Relaxed structures: Fm-3m LiCl(100) on R-3m KTbS2(0001)

9 cells of LiCl(100) on 8 of KTbS2(0001), with [01-3] along [11-20]; the film is strained by +2.0% and −4.7% in the plane and +1.3% along its normal. The learned potential PET-MAD placed the film on the substrate, for up to three pairs of terminations. DFT then relaxed up to 6 Å on each side of the interface, with the rest of the substrate held and the rest of the film rigid, and the same atoms of each slab alone.

The interface (72 Cl, 24 K, 72 Li, 48 S and 24 Tb atoms), relaxed in r2SCAN+rVV10:
240
Lattice="4.0382 -6.9944 0 14.1339 3.4972 0 0 0 56" pbc="T T F"
K 6.03 -3.514 7.024
K 14.107 -3.514 7.024
K 4.011 -0.017 7.024
K 12.087 -0.017 7.024
S 4.044 -4.658 8.896
S 8.066 -4.668 8.858
S 12.121 -4.658 8.896
S 2.025 -1.16 8.896
S 6.047 -1.171 8.858
S 10.102 -1.16 8.896
S 14.123 -1.171 8.858
S 12.104 2.326 8.858
Tb 8.092 -2.325 10.329
Tb 16.169 -2.325 10.329
Tb 6.073 1.173 10.329
Tb 14.149 1.173 10.329
Tb 6.035 -5.841 10.379
Tb 4.016 -2.344 10.379
Tb 12.092 -2.344 10.379
Tb 10.073 1.154 10.379
S 6.073 -3.486 11.838
S 10.079 -3.506 11.841
S 14.149 -3.486 11.838
S 4.054 0.011 11.838
S 8.059 -0.008 11.841
S 12.13 0.011 11.838
S 16.136 -0.008 11.841
S 14.117 3.489 11.841
K 4.038 -4.663 13.969
K 8.076 -4.663 13.969
K 12.115 -4.663 13.969
K 2.019 -1.166 13.969
K 6.057 -1.166 13.969
K 10.096 -1.166 13.969
K 14.134 -1.166 13.969
K 12.115 2.332 13.969
S 6.057 -5.829 16.117
S 4.038 -2.331 16.117
S 8.077 -2.331 16.117
S 12.115 -2.331 16.117
S 16.153 -2.331 16.117
S 6.057 1.166 16.117
S 10.096 1.166 16.117
S 14.134 1.166 16.117
Tb 2.019 -3.497 17.607
Tb 6.057 -3.497 17.607
Tb 10.096 -3.497 17.607
Tb 14.134 -3.497 17.607
Tb 0 0 17.607
Tb 4.038 0 17.607
Tb 8.077 0 17.607
Tb 12.115 0 17.607
S 4.038 -4.663 19.096
S 8.076 -4.663 19.096
S 12.115 -4.663 19.096
S 2.019 -1.166 19.096
S 6.057 -1.166 19.096
S 10.096 -1.166 19.096
S 14.134 -1.166 19.096
S 12.115 2.332 19.096
K 6.057 -5.829 21.245
K 4.038 -2.331 21.245
K 8.077 -2.331 21.245
K 12.115 -2.332 21.245
K 16.153 -2.331 21.245
K 6.057 1.166 21.245
K 10.096 1.166 21.245
K 14.134 1.166 21.245
S 4.05 -6.984 23.392
S 2.029 -3.488 23.395
S 6.047 -3.503 23.397
S 10.105 -3.49 23.386
S 14.126 -3.496 23.398
S 4.027 -0.002 23.397
S 8.086 0.011 23.383
S 12.113 -0.002 23.396
Tb 4.017 -4.67 24.899
Tb 12.091 -4.671 24.893
Tb 8.098 -4.648 24.868
Tb 1.998 -1.172 24.9
Tb 10.077 -1.171 24.885
Tb 14.157 -1.152 24.873
Tb 6.078 -1.149 24.861
Tb 12.135 2.348 24.866
S 6.05 -5.824 26.391
S 4.031 -2.327 26.381
S 8.09 -2.32 26.351
S 12.106 -2.333 26.379
S 16.162 -2.332 26.379
S 6.063 1.165 26.374
S 10.084 1.173 26.37
S 14.14 1.173 26.379
K 6.089 -3.445 28.138
K 12.108 0.024 28.14
K 14.139 -3.485 28.172
K 4.05 0.011 28.177
Li 3.933 -6.64 30.392
Li 10.859 -3.129 30.839
Cl 5.442 -1.429 30.845
Li 7.135 0.347 30.787
Cl 12.327 2.09 30.821
Cl 5.64 -4.89 30.923
Cl 9.176 -4.924 30.872
Cl 1.856 -1.354 30.856
Cl 9.034 -1.385 30.898
Cl 12.65 -1.418 30.906
Cl 16.184 -1.417 30.878
Cl 8.791 2.139 30.907
Li 3.647 -3.103 31.01
Li 14.382 0.339 30.994
Li 7.402 -3.136 31.164
Li 10.567 0.434 31.159
Li 14.533 -3.116 31.256
Li 3.394 0.441 31.255
Li 9.01 -1.386 33.449
Li 16.246 -1.424 33.441
Cl 3.956 -6.642 33.524
Li 5.574 -4.874 33.483
Li 9.279 -4.912 33.452
Cl 3.73 -3.121 33.498
Cl 7.322 -3.148 33.542
Cl 10.908 -3.134 33.488
Li 1.774 -1.353 33.453
Li 5.435 -1.394 33.459
Li 12.586 -1.382 33.465
Cl 7.101 0.351 33.48
Cl 10.699 0.37 33.537
Cl 14.286 0.355 33.488
Li 8.727 2.132 33.476
Li 12.427 2.1 33.463
Cl 14.508 -3.145 33.579
Cl 3.517 0.356 33.573
Li 3.959 -6.635 36.083
Cl 5.642 -4.886 36.083
Cl 9.231 -4.886 36.083
Li 3.735 -3.138 36.083
Li 7.324 -3.138 36.083
Li 10.914 -3.138 36.083
Li 14.504 -3.138 36.083
Cl 1.828 -1.389 36.083
Cl 5.418 -1.389 36.083
Cl 9.007 -1.389 36.083
Cl 12.597 -1.389 36.083
Cl 16.186 -1.389 36.083
Li 3.511 0.359 36.083
Li 7.1 0.359 36.083
Li 10.69 0.359 36.083
Li 14.279 0.359 36.083
Cl 8.783 2.108 36.083
Cl 12.372 2.108 36.083
Cl 3.959 -6.635 38.659
Li 5.642 -4.886 38.659
Li 9.231 -4.886 38.659
Cl 3.735 -3.138 38.659
Cl 7.324 -3.138 38.659
Cl 10.914 -3.138 38.659
Cl 14.504 -3.138 38.659
Li 1.828 -1.389 38.659
Li 5.418 -1.389 38.659
Li 9.007 -1.389 38.659
Li 12.597 -1.389 38.659
Li 16.186 -1.389 38.659
Cl 3.511 0.359 38.659
Cl 7.1 0.359 38.659
Cl 10.69 0.359 38.659
Cl 14.279 0.359 38.659
Li 8.783 2.108 38.659
Li 12.372 2.108 38.659
Li 3.959 -6.635 41.234
Cl 5.642 -4.886 41.234
Cl 9.231 -4.886 41.234
Li 3.735 -3.138 41.234
Li 7.324 -3.138 41.234
Li 10.914 -3.138 41.234
Li 14.504 -3.138 41.234
Cl 1.828 -1.389 41.234
Cl 5.418 -1.389 41.234
Cl 9.007 -1.389 41.234
Cl 12.597 -1.389 41.234
Cl 16.186 -1.389 41.234
Li 3.511 0.359 41.234
Li 7.1 0.359 41.234
Li 10.69 0.359 41.234
Li 14.279 0.359 41.234
Cl 8.783 2.108 41.234
Cl 12.372 2.108 41.234
Cl 3.959 -6.635 43.809
Li 5.642 -4.886 43.809
Li 9.231 -4.886 43.809
Cl 3.735 -3.138 43.809
Cl 7.324 -3.138 43.809
Cl 10.914 -3.138 43.809
Cl 14.504 -3.138 43.809
Li 1.828 -1.389 43.809
Li 5.418 -1.389 43.809
Li 9.007 -1.389 43.809
Li 12.597 -1.389 43.809
Li 16.186 -1.389 43.809
Cl 3.511 0.359 43.809
Cl 7.1 0.359 43.809
Cl 10.69 0.359 43.809
Cl 14.279 0.359 43.809
Li 8.783 2.108 43.809
Li 12.372 2.108 43.809
Li 3.965 -6.635 46.422
Cl 5.643 -4.888 46.356
Cl 9.232 -4.888 46.356
Li 3.74 -3.137 46.422
Li 7.33 -3.137 46.422
Li 10.919 -3.137 46.422
Li 14.509 -3.137 46.422
Cl 1.829 -1.391 46.356
Cl 5.418 -1.391 46.356
Cl 9.008 -1.391 46.356
Cl 12.597 -1.391 46.356
Cl 16.187 -1.391 46.356
Li 3.516 0.36 46.422
Li 7.106 0.36 46.422
Li 10.695 0.36 46.422
Li 14.285 0.36 46.422
Cl 8.784 2.106 46.356
Cl 12.373 2.106 46.356
Li 5.642 -4.887 48.799
Li 9.232 -4.887 48.799
Li 1.828 -1.389 48.799
Li 5.418 -1.389 48.799
Li 9.008 -1.389 48.799
Li 12.597 -1.389 48.799
Li 16.187 -1.389 48.799
Li 8.783 2.108 48.799
Li 12.373 2.108 48.799
Cl 3.962 -6.64 48.987
Cl 3.738 -3.143 48.987
Cl 7.327 -3.143 48.987
Cl 10.917 -3.142 48.987
Cl 14.507 -3.143 48.987
Cl 3.514 0.355 48.987
Cl 7.103 0.355 48.987
Cl 10.693 0.355 48.987
Cl 14.282 0.355 48.987

The strained slab of Fm-3m LiCl(100) alone (72 Cl and 72 Li atoms), relaxed in r2SCAN+rVV10:
144
Lattice="4.0382 -6.9944 0 14.1339 3.4972 0 0 0 32" pbc="T T F"
Cl 5.648 -4.892 6.96
Cl 9.236 -4.889 6.96
Cl 1.829 -1.395 6.96
Cl 5.419 -1.391 6.957
Cl 9.012 -1.393 6.959
Cl 12.599 -1.395 6.96
Cl 16.193 -1.396 6.958
Cl 8.785 2.106 6.96
Cl 12.376 2.103 6.955
Li 3.957 -6.633 7.156
Li 3.73 -3.131 7.156
Li 7.32 -3.133 7.155
Li 10.912 -3.141 7.157
Li 14.501 -3.137 7.162
Li 3.514 0.358 7.16
Li 7.102 0.362 7.157
Li 10.688 0.363 7.158
Li 14.278 0.358 7.155
Li 5.645 -4.883 9.509
Li 9.224 -4.88 9.512
Li 1.817 -1.389 9.513
Li 5.412 -1.384 9.515
Li 9.005 -1.384 9.5
Li 12.587 -1.376 9.506
Li 16.19 -1.392 9.511
Li 8.778 2.107 9.511
Li 12.371 2.115 9.512
Cl 3.972 -6.641 9.595
Cl 3.738 -3.14 9.592
Cl 7.33 -3.137 9.591
Cl 10.921 -3.139 9.593
Cl 14.514 -3.144 9.593
Cl 3.516 0.356 9.593
Cl 7.109 0.357 9.592
Cl 10.694 0.356 9.591
Cl 14.283 0.353 9.592
Li 3.963 -6.635 12.142
Cl 5.645 -4.886 12.142
Cl 9.235 -4.886 12.142
Li 3.738 -3.138 12.142
Li 7.328 -3.138 12.142
Li 10.917 -3.138 12.142
Li 14.507 -3.138 12.142
Cl 1.831 -1.389 12.142
Cl 5.421 -1.389 12.142
Cl 9.011 -1.389 12.142
Cl 12.6 -1.389 12.142
Cl 16.19 -1.389 12.142
Li 3.514 0.36 12.142
Li 7.104 0.36 12.142
Li 10.693 0.36 12.142
Li 14.283 0.36 12.142
Cl 8.786 2.108 12.142
Cl 12.376 2.108 12.142
Cl 3.963 -6.635 14.717
Li 5.645 -4.886 14.717
Li 9.235 -4.886 14.717
Cl 3.738 -3.138 14.717
Cl 7.328 -3.138 14.717
Cl 10.917 -3.138 14.717
Cl 14.507 -3.138 14.717
Li 1.831 -1.389 14.717
Li 5.421 -1.389 14.717
Li 9.011 -1.389 14.717
Li 12.6 -1.389 14.717
Li 16.19 -1.389 14.717
Cl 3.514 0.36 14.717
Cl 7.104 0.36 14.717
Cl 10.693 0.36 14.717
Cl 14.283 0.36 14.717
Li 8.786 2.108 14.717
Li 12.376 2.108 14.717
Li 3.963 -6.635 17.293
Cl 5.645 -4.886 17.293
Cl 9.235 -4.886 17.293
Li 3.738 -3.138 17.293
Li 7.328 -3.138 17.293
Li 10.917 -3.138 17.293
Li 14.507 -3.138 17.293
Cl 1.831 -1.389 17.293
Cl 5.421 -1.389 17.293
Cl 9.011 -1.389 17.293
Cl 12.6 -1.389 17.293
Cl 16.19 -1.389 17.293
Li 3.514 0.36 17.293
Li 7.104 0.36 17.293
Li 10.693 0.36 17.293
Li 14.283 0.36 17.293
Cl 8.786 2.108 17.293
Cl 12.376 2.108 17.293
Cl 3.963 -6.635 19.868
Li 5.645 -4.886 19.868
Li 9.235 -4.886 19.868
Cl 3.738 -3.138 19.868
Cl 7.328 -3.138 19.868
Cl 10.917 -3.138 19.868
Cl 14.507 -3.138 19.868
Li 1.831 -1.389 19.868
Li 5.421 -1.389 19.868
Li 9.011 -1.389 19.868
Li 12.6 -1.389 19.868
Li 16.19 -1.389 19.868
Cl 3.514 0.36 19.868
Cl 7.104 0.36 19.868
Cl 10.693 0.36 19.868
Cl 14.283 0.36 19.868
Li 8.786 2.108 19.868
Li 12.376 2.108 19.868
Cl 5.646 -4.888 22.414
Cl 9.236 -4.888 22.414
Cl 1.832 -1.391 22.414
Cl 5.422 -1.391 22.414
Cl 9.011 -1.391 22.414
Cl 12.601 -1.391 22.414
Cl 16.19 -1.391 22.414
Cl 8.787 2.106 22.414
Cl 12.376 2.106 22.414
Li 3.968 -6.635 22.481
Li 3.744 -3.137 22.481
Li 7.333 -3.137 22.481
Li 10.923 -3.137 22.481
Li 14.512 -3.137 22.481
Li 3.519 0.36 22.481
Li 7.109 0.36 22.481
Li 10.698 0.36 22.481
Li 14.288 0.36 22.481
Li 5.646 -4.886 24.857
Li 9.235 -4.886 24.857
Li 1.832 -1.389 24.857
Li 5.421 -1.389 24.857
Li 9.011 -1.389 24.857
Li 12.601 -1.389 24.857
Li 16.19 -1.389 24.857
Li 8.787 2.108 24.857
Li 12.376 2.108 24.857
Cl 3.966 -6.64 25.045
Cl 3.741 -3.142 25.045
Cl 7.331 -3.142 25.045
Cl 10.92 -3.142 25.045
Cl 14.51 -3.142 25.045
Cl 3.517 0.355 25.045
Cl 7.106 0.355 25.045
Cl 10.696 0.355 25.045
Cl 14.286 0.355 25.045
